Relaxed crystal structures

Cu2HgSI2 (Cmc21), relaxed in HSEsol:
{"group": "Cmc2_1", "cell": {"a": 12.515, "b": 7.227, "c": 6.924}, "sites": [["Cu", "8b", 0.1571, 0.1666, 0], ["Hg", "4a", 0, 0.4352, 0.4015], ["S", "4a", 0, 0.2909, 0.0932], ["I", "8b", 0.1678, 0.1759, 0.6199]]}

CuBS2 (I-42d), relaxed in HSEsol:
{"group": "I-42d", "cell": {"a": 4.97, "c": 8.935}, "sites": [["Cu", "4a", 0, 0, 0], ["B", "4b", 0, 0, 0.5], ["S", "8d", 0.3054, 0.25, 0.125]]}

Cu2SiS3 (Cmc21), relaxed in HSEsol:
{"group": "Cmc2_1", "cell": {"a": 10.88, "b": 6.338, "c": 6.002}, "sites": [["Cu", "8b", 0.161, 0.3365, 0.01], ["Si", "4a", 0, 0.1689, 0.4811], ["S", "8b", 0.1611, 0.3219, 0.3867], ["S", "4a", 0, 0.153, 0.8522]]}

CuHS (P213), relaxed in HSEsol:
{"group": "P2_13", "cell": {"a": 5.819}, "sites": [["Cu", "4a", 0.1614, 0.1614, 0.1614], ["S", "4a", 0.5409, 0.5409, 0.5409], ["H", "4a", 0.4064, 0.4064, 0.4064]]}

CuHS (P212121), relaxed in HSEsol:
{"group": "P2_12_12_1", "cell": {"a": 4.411, "b": 6.378, "c": 6.37}, "sites": [["Cu", "4a", 0.0951, 0.141, 0.0695], ["H", "4a", 0.1292, 0.2877, 0.6308], ["S", "4a", 0.2136, 0.8495, 0.2505]]}

Cu2Si2S5 (C2), relaxed in HSEsol:
{"group": "I2", "cell": {"a": 8.326, "b": 5.164, "c": 7.715, "beta": 85.41}, "sites": [["Si", "4c", 0.2028, 0, 0.4019], ["Cu", "4c", 0.4007, -0.0324, 0.7961], ["S", "4c", 0.1163, 0.2219, 0.1915], ["S", "4c", 0.1975, 0.719, 0.9143], ["S", "2b", 0, 0.755, 0.5]]}

Cu2Si2S5 (P1), relaxed in HSEsol:
{"group": "P1", "cell": {"a": 6.311, "b": 6.098, "c": 5.105, "alpha": 65.19, "beta": 66.42, "gamma": 78.75}, "sites": [["Si", "1a", 0.2, 0.6, 0.6], ["Si", "1a", 0.4142, 0.1881, 0.1893], ["Cu", "1a", 0.6098, 0.8011, 0.8134], ["Cu", "1a", 0.8164, 0.3941, 0.4272], ["S", "1a", 0.1197, 0.2997, 0.044], ["S", "1a", 0.302, 0.8991, 0.6422], ["S", "1a", 0.4981, 0.4786, 0.2781], ["S", "1a", 0.7146, 0.0913, 0.9009], ["S", "1a", 0.9281, 0.716, 0.4478]]}

Cu2SiH2S4 (C2), relaxed in HSEsol:
{"group": "I2", "cell": {"a": 5.134, "b": 10.206, "c": 5.312, "beta": 89.16}, "sites": [["Si", "2a", 0, 0, 0], ["Cu", "2a", 0, 0.5154, 0], ["Cu", "2b", 0.5, 0.2798, 0], ["S", "4c", 0.2423, 0.1338, 0.221], ["S", "4c", -0.2527, -0.1084, 0.2268], ["H", "4c", 0.0441, 0.2095, 0.3134]]}

Cu2BH3S4 (P1), relaxed in HSEsol:
{"group": "P1", "cell": {"a": 5.165, "b": 4.911, "c": 6.323, "alpha": 65.81, "beta": 65.92, "gamma": 90.48}, "sites": [["B", "1a", 0, 0, 0], ["Cu", "1a", 0.5148, 0.47, 0.0134], ["Cu", "1a", 0.7532, 0.2307, 0.5233], ["S", "1a", 0.0945, 0.0982, 0.231], ["S", "1a", 0.6842, 0.6448, 0.2276], ["S", "1a", 0.3298, 0.8692, 0.8086], ["S", "1a", 0.9101, 0.3327, 0.7769], ["H", "1a", 0.1028, 0.8097, 0.3826], ["H", "1a", 0.5002, 0.7816, 0.3527], ["H", "1a", 0.1889, 0.7274, 0.7256]]}

Cu2BH3S4 (Cm), relaxed in HSEsol:
{"group": "Cm", "cell": {"a": 7.465, "b": 7.653, "c": 5.876, "beta": 126.43}, "sites": [["Cu", "4b", 0, 0.2303, 0], ["B", "2a", 0.4793, 0, 0.4858], ["H", "2a", 0.7801, 0, 0.4201], ["H", "4b", 0.0691, 0.1792, 0.5326], ["S", "2a", 0.17, 0, 0.2918], ["S", "2a", 0.5569, 0, 0.2255], ["S", "4b", 0.1209, 0.3006, 0.7332]]}

Cu2SiH2S4 (Fmm2), relaxed in HSEsol:
{"group": "Fmm2", "cell": {"a": 7.535, "b": 7.726, "c": 9.887}, "sites": [["Cu", "8b", 0.25, 0.25, 0], ["Si", "4a", 0, 0, 0.2255], ["H", "8c", 0, 0.1607, 0.7718], ["S", "8c", 0, 0.2159, 0.3697], ["S", "8d", 0.2409, 0, 0.1233]]}

Cu2BH3S4 (Cm), relaxed in HSEsol:
{"group": "Cm", "cell": {"a": 7.347, "b": 7.572, "c": 4.76, "beta": 89.32}, "sites": [["B", "2a", 0, 0, 0], ["Cu", "4b", 0.2649, 0.2491, 0.5209], ["S", "2a", 0.787, 0, 0.7841], ["S", "2a", 0.2258, 0, 0.7805], ["S", "4b", 0.0161, 0.2086, 0.2378], ["H", "2a", 0.337, 0, 1.0037], ["H", "4b", 0.0687, 0.3226, 0.0296]]}
